Relaxed surfaces of C9Ta6Mo6Ag2Mg4 (C2/m)

Miller indices refer to the conventional cell with roughly a = 5.4 Å, b = 9.4 Å, c = 14.7 Å, beta = 88.5°. A slab's termination, or an adsorbate's site, needn't be the most stable one. Unless it was free, the lattice is the bulk crystal's, which may come from another functional.

A (001) slab with C added as an adsorbate (2 Ag, 10 C, 4 Mg, 6 Mo and 6 Ta atoms), relaxed in r2SCAN with the first 21 atoms held:
28
Lattice="5.3802 0 0 -2.6901 4.6666 0 0 0 27.1268" pbc="T T F"
Ag 0.124 0 6.314
Mg 2.814 1.555 6.286
Mg 0.124 3.112 6.286
Mo 3.701 0 8.626
Mo 1.022 1.562 8.625
Mo -1.668 3.105 8.625
C 1.921 0 9.677
C -0.779 1.561 9.677
C 1.911 3.105 9.677
Ta 0.121 0 10.959
Ta 2.811 1.555 10.967
Ta 0.121 3.111 10.967
C 3.707 0 12.313
C 1.017 1.552 12.313
C -1.673 3.114 12.313
Ta 1.913 0 13.668
Ta -0.777 1.555 13.66
Ta 1.913 3.111 13.66
C 0.113 0 14.95
C 2.813 1.561 14.949
C 0.123 3.105 14.949
Mo 1.073 1.439 16.046
Mo -1.625 3.195 16.026
Mo 0.888 4.658 16.044
C 1.92 0.016 17.445
Ag 2.908 1.729 18.491
Mg 0.067 3.022 18.56
Mg -2.628 4.579 18.558

A (001) slab with O added as an adsorbate (2 Ag, 9 C, 4 Mg, 6 Mo, 1 O and 6 Ta atoms), relaxed in r2SCAN with the first 21 atoms held:
28
Lattice="5.3802 0 0 -2.6901 4.6666 0 0 0 27.1268" pbc="T T F"
Ag 0.124 0 6.314
Mg 2.814 1.555 6.286
Mg 0.124 3.112 6.286
Mo 3.701 0 8.626
Mo 1.022 1.562 8.625
Mo -1.668 3.105 8.625
C 1.921 0 9.677
C -0.779 1.561 9.677
C 1.911 3.105 9.677
Ta 0.121 0 10.959
Ta 2.811 1.555 10.967
Ta 0.121 3.111 10.967
C 3.707 0 12.313
C 1.017 1.552 12.313
C -1.673 3.114 12.313
Ta 1.913 0 13.668
Ta -0.777 1.555 13.66
Ta 1.913 3.111 13.66
C 0.113 0 14.95
C 2.813 1.561 14.949
C 0.123 3.105 14.949
Mo 1.012 1.556 15.99
Mo 1.018 4.663 15.99
Mo -1.673 3.113 16.059
O -1.701 3.063 18.153
Ag 2.104 0.338 18.39
Mg -0.73 1.439 18.37
Mg 1.787 3.097 18.37

A (001) slab with O added as an adsorbate (2 Ag, 9 C, 4 Mg, 6 Mo, 1 O and 6 Ta atoms), relaxed in r2SCAN with the first 21 atoms held:
28
Lattice="5.3802 0 0 -2.6901 4.6666 0 0 0 27.1268" pbc="T T F"
Ag 0.124 0 6.314
Mg 2.814 1.555 6.286
Mg 0.124 3.112 6.286
Mo 3.701 0 8.626
Mo 1.022 1.562 8.625
Mo -1.668 3.105 8.625
C 1.921 0 9.677
C -0.779 1.561 9.677
C 1.911 3.105 9.677
Ta 0.121 0 10.959
Ta 2.811 1.555 10.967
Ta 0.121 3.111 10.967
C 3.707 0 12.313
C 1.017 1.552 12.313
C -1.673 3.114 12.313
Ta 1.913 0 13.668
Ta -0.777 1.555 13.66
Ta 1.913 3.111 13.66
C 0.113 0 14.95
C 2.813 1.561 14.949
C 0.123 3.105 14.949
Mo 3.663 0 16.004
Mo 1.02 1.563 16.004
Mo -1.671 3.103 16.004
Ag 1.898 0 18.321
Mg -0.766 1.442 18.445
Mg 1.925 3.225 18.445
O 5.347 0 19.431

A (001) slab (2 Ag, 9 C, 4 Mg, 6 Mo and 6 Ta atoms), relaxed in r2SCAN with the first 21 atoms held:
27
Lattice="5.3802 0 0 -2.6901 4.6666 0 0 0 27.1268" pbc="T T F"
Ag 0.124 0 6.314
Mg 2.814 1.555 6.286
Mg 0.124 3.112 6.286
Mo 3.701 0 8.626
Mo 1.022 1.562 8.625
Mo -1.668 3.105 8.625
C 1.921 0 9.677
C -0.779 1.561 9.677
C 1.911 3.105 9.677
Ta 0.121 0 10.959
Ta 2.811 1.555 10.967
Ta 0.121 3.111 10.967
C 3.707 0 12.313
C 1.017 1.552 12.313
C -1.673 3.114 12.313
Ta 1.913 0 13.668
Ta -0.777 1.555 13.66
Ta 1.913 3.111 13.66
C 0.113 0 14.95
C 2.813 1.561 14.949
C 0.123 3.105 14.949
Mo 3.713 0 16.003
Mo 1.012 1.562 16.003
Mo -1.678 3.105 16.002
Ag 1.913 0.005 18.314
Mg -0.778 1.558 18.349
Mg 1.912 3.116 18.35

A (001) slab (2 Ag, 9 C, 4 Mg, 6 Mo and 6 Ta atoms), relaxed in HSE06+D4 with the first 21 atoms held:
27
Lattice="5.3802 0 0 -2.6901 4.6666 0 0 0 27.1268" pbc="T T F"
Ag 0.124 0 6.314
Mg 2.814 1.555 6.286
Mg 0.124 3.112 6.286
Mo 3.701 0 8.626
Mo 1.022 1.562 8.625
Mo -1.668 3.105 8.625
C 1.921 0 9.677
C -0.779 1.561 9.677
C 1.911 3.105 9.677
Ta 0.121 0 10.959
Ta 2.811 1.555 10.967
Ta 0.121 3.111 10.967
C 3.707 0 12.313
C 1.017 1.552 12.313
C -1.673 3.114 12.313
Ta 1.913 0 13.668
Ta -0.777 1.555 13.66
Ta 1.913 3.111 13.66
C 0.113 0 14.95
C 2.813 1.561 14.949
C 0.123 3.105 14.949
Mo 3.719 0 15.964
Mo 1.009 1.567 15.964
Mo -1.681 3.099 15.964
Ag 1.913 0 18.247
Mg -0.782 1.555 18.232
Mg 1.908 3.111 18.232
